Relaxed structures: Fm-3m LiF(100) on F-43m AlSb(100)

5 cells of LiF(100) on 2 of AlSb(100), with [031] along [001]; the film is strained by −1.7% and −1.7% in the plane and +1.4% along its normal. The learned potential PET-MAD placed the film on the substrate, for up to three pairs of terminations. DFT then relaxed up to 6 Å on each side of the interface, with the rest of the substrate held and the rest of the film rigid, and the same atoms of each slab alone.

The interface (16 Al, 45 F, 45 Li and 16 Sb atoms), relaxed in r2SCAN+rVV10:
122
Lattice="4.3594 4.3594 0 -4.3594 4.3594 0 0 0 56" pbc="T T F"
Sb 1.915 4.372 7.448
Sb -1.899 4.371 7.454
Al 0.007 0.039 8.187
Al -2.176 2.189 9.035
Al -2.163 6.553 9.034
Sb 0.01 2.143 10.626
Sb 0.01 6.577 10.632
Al 0 0 12.164
Al 0 4.359 12.164
Sb -2.18 4.359 13.706
Sb 2.18 4.359 13.706
Al -2.18 2.18 15.247
Al 2.18 2.18 15.247
Sb 0 2.18 16.788
Sb 0 6.539 16.788
Al 0 0 18.329
Al 0 4.359 18.329
Sb -2.18 4.359 19.871
Sb 2.18 4.359 19.871
Al -2.18 2.18 21.412
Al 2.18 2.18 21.412
Sb 0 2.18 22.953
Sb 0 6.539 22.953
Al 0 0 24.495
Al 0 4.359 24.495
Sb -2.171 4.351 26.036
Sb 2.172 4.371 26.037
Al -2.177 2.182 27.607
Al 2.18 2.181 27.568
Sb 0.023 1.89 29.186
Sb -0.02 6.838 29.181
Al 0.019 4.365 29.85
F 0.049 4.371 31.705
Li 0.947 2.515 32.245
Li -4.312 4.379 32.155
Li -0.851 6.244 32.234
Li -1.778 3.454 32.441
F 2.607 3.545 32.382
F -2.51 5.212 32.378
Li 1.876 5.302 32.433
F -0.811 1.792 32.491
F 0.91 6.964 32.482
Li -0.799 1.753 34.416
F 0.92 2.667 34.404
F -1.663 3.522 34.412
Li 2.675 3.503 34.374
F -4.309 4.378 34.449
F 1.761 5.236 34.412
Li -2.575 5.256 34.374
F -0.822 6.091 34.402
Li 0.894 7.003 34.412
Li 0.049 4.379 34.588
F -0.823 1.77 36.446
F 2.662 3.508 36.449
Li -4.311 4.379 36.436
F -2.563 5.252 36.45
F 0.922 6.988 36.446
Li 0.931 2.623 36.454
Li -1.71 3.506 36.456
F 0.049 4.379 36.474
Li 1.807 5.253 36.456
Li -0.833 6.136 36.455
Li -0.822 1.764 38.467
F 0.922 2.636 38.467
F -1.694 3.508 38.467
Li 2.665 3.508 38.467
F -4.31 4.38 38.467
Li 0.05 4.38 38.467
Li -2.566 5.252 38.467
F 1.794 5.252 38.467
F -0.822 6.124 38.467
Li 0.922 6.996 38.467
F -0.822 1.764 40.478
Li 0.922 2.636 40.478
Li -1.694 3.508 40.478
F 2.665 3.508 40.478
Li -4.31 4.38 40.478
F 0.05 4.38 40.478
F -2.566 5.252 40.478
Li 1.794 5.252 40.478
Li -0.822 6.124 40.478
F 0.922 6.996 40.478
Li -0.822 1.764 42.489
F 0.922 2.636 42.489
F -1.694 3.508 42.489
Li 2.665 3.508 42.489
F -4.31 4.38 42.489
Li 0.05 4.38 42.489
Li -2.566 5.252 42.489
F 1.794 5.252 42.489
F -0.822 6.124 42.489
Li 0.922 6.996 42.489
F -0.822 1.764 44.5
Li 0.922 2.636 44.5
Li -1.694 3.508 44.5
F 2.665 3.508 44.5
Li -4.31 4.38 44.5
F 0.05 4.38 44.5
F -2.566 5.252 44.5
Li 1.794 5.252 44.5
Li -0.822 6.124 44.5
F 0.922 6.996 44.5
Li -0.819 1.765 46.523
F 0.924 2.636 46.515
F -1.691 3.508 46.515
Li 2.669 3.509 46.523
F -4.307 4.38 46.515
Li 0.053 4.381 46.523
Li -2.562 5.253 46.523
F 1.796 5.252 46.515
F -0.819 6.124 46.515
Li 0.925 6.997 46.523
Li 0.924 2.635 48.481
Li -1.692 3.507 48.481
Li -4.308 4.379 48.481
Li 1.796 5.251 48.481
Li -0.82 6.123 48.481
F -0.818 1.765 48.562
F 2.67 3.509 48.562
F 0.054 4.381 48.562
F -2.562 5.252 48.562
F 0.926 6.996 48.562

The strained slab of Fm-3m LiF(100) alone (45 F and 45 Li atoms), relaxed in r2SCAN+rVV10:
90
Lattice="4.3594 4.3594 0 -4.3594 4.3594 0 0 0 30.24" pbc="T T F"
F 2.668 3.513 7.05
F 0.053 4.385 7.049
F 0.925 7 7.05
F -0.819 1.769 7.05
Li 0.924 2.641 7.109
Li -1.692 3.512 7.11
Li -4.307 4.384 7.109
F -2.563 5.257 7.051
Li 1.796 5.256 7.109
Li -0.819 6.128 7.108
Li -0.82 1.769 9.073
F 0.924 2.641 9.085
F -1.691 3.513 9.085
Li 2.667 3.513 9.073
F -4.307 4.385 9.085
Li 0.05 4.386 9.077
Li -2.564 5.257 9.071
F 1.796 5.257 9.085
F -0.819 6.129 9.085
Li 0.924 7 9.073
F -0.82 1.77 11.097
Li 0.923 2.641 11.097
Li -1.693 3.513 11.098
F 2.668 3.513 11.097
Li -4.309 4.385 11.097
F 0.052 4.385 11.097
F -2.564 5.257 11.098
Li 1.795 5.257 11.096
Li -0.822 6.13 11.098
F 0.924 7.001 11.097
Li -0.821 1.77 13.111
F 0.923 2.642 13.111
F -1.693 3.513 13.111
Li 2.667 3.513 13.111
F -4.309 4.385 13.111
Li 0.051 4.385 13.111
Li -2.565 5.257 13.111
F 1.795 5.257 13.111
F -0.821 6.129 13.111
Li 0.923 7.001 13.111
F -0.821 1.77 15.122
Li 0.923 2.642 15.122
Li -1.693 3.513 15.122
F 2.667 3.513 15.122
Li -4.309 4.385 15.122
F 0.051 4.385 15.122
F -2.565 5.257 15.122
Li 1.795 5.257 15.122
Li -0.821 6.129 15.122
F 0.923 7.001 15.122
Li -0.821 1.77 17.133
F 0.923 2.642 17.133
F -1.693 3.513 17.133
Li 2.667 3.513 17.133
F -4.309 4.385 17.133
Li 0.051 4.385 17.133
Li -2.565 5.257 17.133
F 1.795 5.257 17.133
F -0.821 6.129 17.133
Li 0.923 7.001 17.133
F -0.821 1.77 19.144
Li 0.923 2.642 19.144
Li -1.693 3.513 19.144
F 2.667 3.513 19.144
Li -4.309 4.385 19.144
F 0.051 4.385 19.144
F -2.565 5.257 19.144
Li 1.795 5.257 19.144
Li -0.821 6.129 19.144
F 0.923 7.001 19.144
Li -0.818 1.771 21.167
F 0.925 2.642 21.159
F -1.69 3.514 21.159
Li 2.67 3.514 21.167
F -4.306 4.386 21.159
Li 0.054 4.386 21.167
Li -2.561 5.258 21.167
F 1.797 5.257 21.159
F -0.818 6.129 21.159
Li 0.926 7.002 21.167
Li 0.925 2.641 23.124
Li -1.691 3.513 23.124
Li -4.306 4.385 23.124
Li 1.797 5.256 23.124
Li -0.819 6.128 23.124
F -0.817 1.77 23.206
F 2.671 3.514 23.206
F 0.055 4.386 23.206
F -2.561 5.258 23.206
F 0.927 7.002 23.206

The interface (16 Al, 45 F, 45 Li and 16 Sb atoms), relaxed in r2SCAN+rVV10:
122
Lattice="4.3594 4.3594 0 -4.3594 4.3594 0 0 0 57.6" pbc="T T F"
Sb 2.084 4.363 6.533
Al 2.192 2.814 8.547
Al 2.196 5.917 8.541
Sb 0.013 2.181 9.943
Sb 0.017 6.556 9.936
Al -4.339 4.366 11.499
Al -0.022 4.369 11.487
Sb -2.18 4.359 13.027
Sb 2.18 4.359 13.027
Al -2.18 2.18 14.569
Al 2.18 2.18 14.569
Sb 0 2.18 16.11
Sb 0 6.539 16.11
Al 0 0 17.651
Al 0 4.359 17.651
Sb -2.18 4.359 19.192
Sb 2.18 4.359 19.192
Al -2.18 2.18 20.734
Al 2.18 2.18 20.734
Sb 0 2.18 22.275
Sb 0 6.539 22.275
Al 0 0 23.816
Al 0 4.359 23.816
Sb -2.18 4.359 25.358
Sb 2.18 4.359 25.358
Al 2.178 2.198 26.898
Al 2.175 6.524 26.89
Sb -0.008 2.185 28.452
Sb 0.002 6.544 28.458
Al -3.721 4.37 29.861
Al -0.637 4.364 29.865
Sb -2.178 4.458 31.861
F 0.833 1.107 34.924
F -1.78 1.981 34.929
F 1.703 3.731 34.905
F -0.909 4.599 34.922
F -0.041 7.216 34.916
Li -0.038 2.85 34.96
Li -2.659 3.713 34.994
Li 3.447 4.599 34.968
Li 0.837 5.477 34.962
Li -1.784 6.351 34.958
Li 0.832 1.115 36.939
Li -1.781 1.983 36.94
F -0.038 2.859 36.95
Li 1.703 3.731 36.935
Li -0.91 4.603 36.938
F -1.784 6.347 36.948
Li -0.043 7.215 36.94
F -2.656 3.729 36.955
F 3.448 4.6 36.952
F 0.832 5.474 36.95
F 0.832 1.116 38.962
F -1.783 1.987 38.962
Li -0.04 2.86 38.961
Li -2.656 3.732 38.962
F 1.704 3.731 38.962
F -0.912 4.604 38.961
Li 3.447 4.602 38.961
Li 0.832 5.475 38.961
Li -1.785 6.347 38.961
F -0.04 7.218 38.963
Li 0.832 1.116 40.974
Li -1.784 1.988 40.974
F -0.04 2.86 40.974
F -2.656 3.731 40.974
Li 1.704 3.731 40.974
Li -0.912 4.603 40.974
F 3.447 4.603 40.974
F 0.832 5.475 40.974
F -1.784 6.347 40.974
Li -0.04 7.219 40.974
F 0.832 1.116 42.985
F -1.784 1.988 42.985
Li -0.04 2.86 42.985
Li -2.656 3.731 42.985
F 1.704 3.731 42.985
F -0.912 4.603 42.985
Li 3.447 4.603 42.985
Li 0.832 5.475 42.985
Li -1.784 6.347 42.985
F -0.04 7.219 42.985
Li 0.832 1.116 44.996
Li -1.784 1.988 44.996
F -0.04 2.86 44.996
F -2.656 3.731 44.996
Li 1.704 3.731 44.996
Li -0.912 4.603 44.996
F 3.447 4.603 44.996
F 0.832 5.475 44.996
F -1.784 6.347 44.996
Li -0.04 7.219 44.996
F 0.832 1.116 47.007
F -1.784 1.988 47.007
Li -0.04 2.86 47.007
Li -2.656 3.731 47.007
F 1.704 3.731 47.007
F -0.912 4.603 47.007
Li 3.447 4.603 47.007
Li 0.832 5.475 47.007
Li -1.784 6.347 47.007
F -0.04 7.219 47.007
Li 0.835 1.117 49.03
Li -1.78 1.989 49.03
F -0.037 2.86 49.022
F -2.653 3.732 49.022
Li 1.707 3.733 49.03
Li -0.908 4.604 49.03
F 3.45 4.604 49.022
F 0.835 5.475 49.022
F -1.781 6.347 49.022
Li -0.037 7.22 49.03
Li -0.038 2.859 50.988
Li -2.654 3.731 50.988
Li 3.45 4.603 50.988
Li 0.834 5.474 50.988
Li -1.782 6.346 50.988
F 0.836 1.116 51.069
F -1.78 1.988 51.069
F 1.708 3.732 51.069
F -0.908 4.604 51.069
F -0.036 7.22 51.069
